Relaxed structures from a DFT study of a vacancy of Si next to a vacancy of Si in Si (Fd-3m)

They can include metastable forms, forms that only their symmetry keeps from distorting, and reference structures, such as a clean host or a free molecule. Many lattices were held, and may come from another functional. Learned potentials proposed many of the starting structures, and made any amorphous part.

A supercell with the defect (214 Si atoms, charge -1, net moment 1 μB), relaxed in HSE06:
214
Lattice="16.3327 0 0 0 0 16.3327 0 -16.3327 0" pbc="T T T"
Si 0.687 -15.661 0.688
Si 6.126 -15.656 0.667
Si 11.589 -15.662 0.7
Si 14.301 -12.951 0.705
Si 3.405 -12.94 0.666
Si 8.853 -12.935 0.675
Si 0.685 -10.206 0.687
Si 6.125 -10.21 0.668
Si 11.573 -10.212 0.687
Si 3.402 -7.472 0.662
Si 8.846 -7.485 0.681
Si 14.294 -7.48 0.695
Si 6.118 -4.755 0.673
Si 11.572 -4.762 0.693
Si 0.682 -4.747 0.691
Si 3.4 -2.038 0.679
Si 8.85 -2.044 0.677
Si 14.3 -2.04 0.695
Si 4.77 -14.292 2.034
Si 10.221 -14.292 2.044
Si 2.049 -11.582 2.04
Si 7.495 -11.566 2.032
Si 4.769 -8.834 2.022
Si 10.216 -8.842 2.045
Si 2.044 -6.118 2.04
Si 7.491 -6.112 2.036
Si 4.761 -3.398 2.045
Si 7.493 -0.679 2.034
Si 15.669 -14.312 2.075
Si 12.94 -11.574 2.05
Si 15.658 -8.841 2.056
Si 12.942 -6.111 2.062
Si 10.231 -3.392 2.064
Si 15.668 -3.382 2.07
Si 2.051 -0.679 2.058
Si 12.972 -0.677 2.086
Si 8.86 -15.656 3.401
Si 3.413 -15.64 3.41
Si 0.7 -12.948 3.425
Si 6.136 -12.927 3.391
Si 11.59 -12.943 3.414
Si 3.411 -10.201 3.38
Si 8.86 -10.21 3.402
Si 14.301 -10.212 3.413
Si 0.688 -7.47 3.417
Si 6.133 -7.48 3.394
Si 11.579 -7.48 3.411
Si 3.402 -4.759 3.414
Si 8.855 -4.755 3.409
Si 14.312 -4.748 3.431
Si 0.701 -2.03 3.446
Si 6.129 -2.036 3.399
Si 14.365 -15.685 3.488
Si 11.622 -2.043 3.451
Si 4.784 -11.546 4.743
Si 2.059 -14.308 4.811
Si 7.494 -14.292 4.758
Si 12.96 -14.305 4.782
Si 10.224 -11.574 4.766
Si 15.662 -11.581 4.771
Si 2.047 -8.854 4.753
Si 7.505 -8.834 4.758
Si 12.941 -8.843 4.772
Si 4.767 -6.127 4.76
Si 10.232 -6.103 4.772
Si 15.671 -6.098 4.798
Si 2.06 -3.389 4.802
Si 7.482 -3.398 4.766
Si 4.761 -0.681 4.767
Si 10.224 -0.682 4.773
Si 13.029 -3.371 4.851
Si 15.792 -0.659 4.911
Si 11.6 -15.672 6.138
Si 6.117 -15.64 6.115
Si 14.325 -12.955 6.145
Si 3.426 -12.9 6.101
Si 8.862 -12.94 6.122
Si 0.685 -10.207 6.124
Si 6.147 -10.201 6.116
Si 11.583 -10.212 6.13
Si 3.414 -7.505 6.113
Si 8.865 -7.472 6.125
Si 14.301 -7.475 6.134
Si 6.113 -4.759 6.125
Si 11.603 -4.742 6.141
Si 3.381 -1.981 6.146
Si 8.848 -2.038 6.127
Si 0.702 -4.735 6.184
Si 0.921 -15.718 6.329
Si 14.466 -2.05 6.282
Si 4.716 -14.308 7.469
Si 10.22 -14.307 7.487
Si 15.718 -14.325 7.49
Si 2.046 -11.568 7.481
Si 7.488 -11.582 7.478
Si 12.943 -11.583 7.491
Si 4.774 -8.854 7.48
Si 10.218 -8.844 7.489
Si 15.653 -8.85 7.488
Si 2.056 -6.155 7.471
Si 7.487 -6.118 7.483
Si 12.957 -6.104 7.502
Si 4.725 -3.389 7.467
Si 10.215 -3.393 7.491
Si 7.469 -0.679 7.476
Si 12.976 -0.691 7.509
Si 15.9 -3.36 7.756
Si 3.198 -15.718 8.606
Si 8.839 -15.661 8.84
Si 6.102 -12.948 8.827
Si 11.568 -12.934 8.848
Si 3.403 -10.207 8.842
Si 8.84 -10.206 8.843
Si 0.677 -7.489 8.85
Si 6.11 -7.47 8.839
Si 3.343 -4.735 8.825
Si 8.836 -4.747 8.845
Si 6.081 -2.03 8.826
Si 14.326 -15.651 8.857
Si 0.672 -12.911 8.855
Si 14.283 -10.203 8.852
Si 11.572 -7.47 8.855
Si 14.343 -4.749 8.874
Si 11.585 -2.041 8.855
Si 1.771 -3.36 9.959
Si 2.037 -14.324 10.142
Si 4.616 -0.659 10.068
Si 7.453 -14.312 10.191
Si 12.94 -14.292 10.208
Si 4.756 -11.581 10.197
Si 10.189 -11.581 10.207
Si 15.645 -11.555 10.215
Si 12.909 -8.856 10.216
Si 2.039 -8.85 10.207
Si 7.471 -8.841 10.202
Si 15.626 -6.166 10.234
Si 4.729 -6.098 10.189
Si 10.194 -6.114 10.21
Si 7.457 -3.382 10.192
Si 12.936 -3.413 10.218
Si 10.207 -0.683 10.205
Si 15.651 -0.706 10.209
Si 3.245 -2.05 11.394
Si 0.67 -15.652 11.533
Si 6.04 -15.685 11.495
Si 3.383 -12.955 11.535
Si 0.653 -4.749 11.517
Si 6.096 -4.748 11.548
Si 11.573 -15.655 11.565
Si 8.823 -12.951 11.559
Si 14.288 -12.925 11.572
Si 0.676 -10.203 11.577
Si 6.114 -10.212 11.559
Si 11.549 -10.221 11.573
Si 3.393 -7.475 11.559
Si 8.832 -7.48 11.565
Si 14.268 -7.514 11.592
Si 11.561 -4.763 11.575
Si 8.832 -2.04 11.56
Si 14.29 -2.041 11.57
Si 4.676 -3.371 12.831
Si 4.746 -14.305 12.9
Si 10.201 -14.298 12.923
Si 15.652 -14.292 12.92
Si 2.037 -11.583 12.917
Si 7.477 -11.574 12.92
Si 12.922 -11.573 12.938
Si 4.755 -8.843 12.919
Si 10.196 -8.844 12.93
Si 2.025 -6.104 12.903
Si 7.465 -6.111 12.918
Si 12.919 -6.127 12.941
Si 10.195 -3.397 12.931
Si 15.641 -3.412 12.924
Si 2.018 -0.691 12.884
Si 7.441 -0.677 12.888
Si 12.925 -0.683 12.935
Si 15.644 -8.856 12.951
Si 6.077 -2.043 14.238
Si 3.389 -15.672 14.26
Si 8.827 -15.662 14.271
Si 14.295 -15.655 14.287
Si 0.679 -12.934 14.292
Si 6.113 -12.943 14.27
Si 11.565 -12.941 14.295
Si 3.397 -10.212 14.277
Si 8.84 -10.212 14.286
Si 14.287 -10.221 14.311
Si 0.672 -7.47 14.287
Si 6.116 -7.48 14.281
Si 11.56 -7.488 14.3
Si 8.834 -4.762 14.288
Si 14.285 -4.763 14.298
Si 3.386 -4.742 14.257
Si 0.672 -2.041 14.274
Si 11.561 -2.042 14.298
Si 2.04 -14.307 15.64
Si 7.484 -14.292 15.639
Si 4.761 -11.574 15.637
Si 2.038 -8.843 15.642
Si 7.482 -8.842 15.644
Si 4.755 -6.103 15.628
Si 2.036 -3.393 15.644
Si 7.463 -3.392 15.629
Si 4.754 -0.682 15.636
Si 12.937 -14.298 15.659
Si 10.209 -11.569 15.651
Si 15.653 -11.581 15.671
Si 12.93 -8.844 15.664
Si 10.202 -6.118 15.657
Si 15.65 -6.114 15.665
Si 12.929 -3.397 15.664
Si 10.205 -0.676 15.654
Si 15.655 -0.683 15.653
